Relaxed surfaces of MoMn2C (Pnma)

Miller indices refer to the conventional cell with roughly a = 5.3 Å, b = 7.0 Å, c = 4.8 Å. A slab's termination, or an adsorbate's site, needn't be the most stable one. Unless it was free, the lattice is the bulk crystal's, which may come from another functional.

A (021) slab (16 C, 32 Mn and 16 Mo atoms, net moment 0.3 μB), relaxed in r2SCAN:
64
Lattice="5.2919 0 0 0 11.5764 0 0 0 26.6049" pbc="T T F"
Mn 3.471 1.774 7.785
C 4.572 11.546 7.823
Mn 0.926 0.943 8.15
Mo 2.823 10.616 8.204
Mn 3.609 7.956 8.307
Mo 0.151 9.869 8.739
Mn 4.329 5.531 8.938
Mn 0.98 7.304 8.853
C 3.362 3.781 9.038
Mn 1.714 4.887 9.431
C 2.074 8.925 9.39
Mo 5.161 2.972 9.595
Mn 4.299 0.37 9.893
Mo 2.442 2.272 10.178
C 4.735 8.009 10.164
Mn 1.741 11.319 10.411
Mn 3.58 9.608 10.557
Mo 2.846 7.097 10.818
C 0.567 1.311 10.875
Mn 0.95 8.987 11.074
Mn 3.598 4.479 11.236
Mo 0.186 6.352 11.432
C 3.214 0.528 11.673
Mn 0.962 3.879 11.806
Mn 4.403 2.162 12.008
C 2.082 5.534 12.218
Mo 5.109 11.138 12.281
Mn 1.681 1.505 12.543
Mn 4.371 8.489 12.701
Mo 2.465 10.395 12.915
C 4.707 4.567 12.956
Mn 1.698 7.857 13.201
Mn 3.594 6.213 13.404
C 0.585 9.503 13.649
Mo 2.827 3.674 13.689
Mn 0.921 5.581 13.904
Mn 3.611 0.989 14.062
Mo 0.183 2.932 14.324
C 3.21 8.536 14.387
Mn 0.889 0.332 14.597
Mn 4.33 10.191 14.799
C 2.078 1.965 14.932
Mo 5.106 7.718 15.173
Mn 1.694 9.591 15.368
Mn 4.342 5.083 15.531
C 4.725 1.182 15.73
Mo 2.446 6.973 15.787
Mn 1.712 4.462 16.048
Mn 3.551 2.751 16.194
Mo 2.85 0.222 16.427
C 0.557 6.061 16.441
Mn 0.993 2.124 16.712
Mo 0.131 11.098 17.01
C 3.218 5.145 17.215
Mn 3.578 9.183 17.174
C 1.929 10.289 17.567
Mn 0.963 8.539 17.667
Mn 4.312 6.766 17.752
Mo 5.141 4.201 17.866
Mn 1.683 6.114 18.298
Mo 2.469 3.454 18.401
Mn 4.366 1.55 18.455
Mn 1.821 0.72 18.82
C 0.72 2.524 18.782
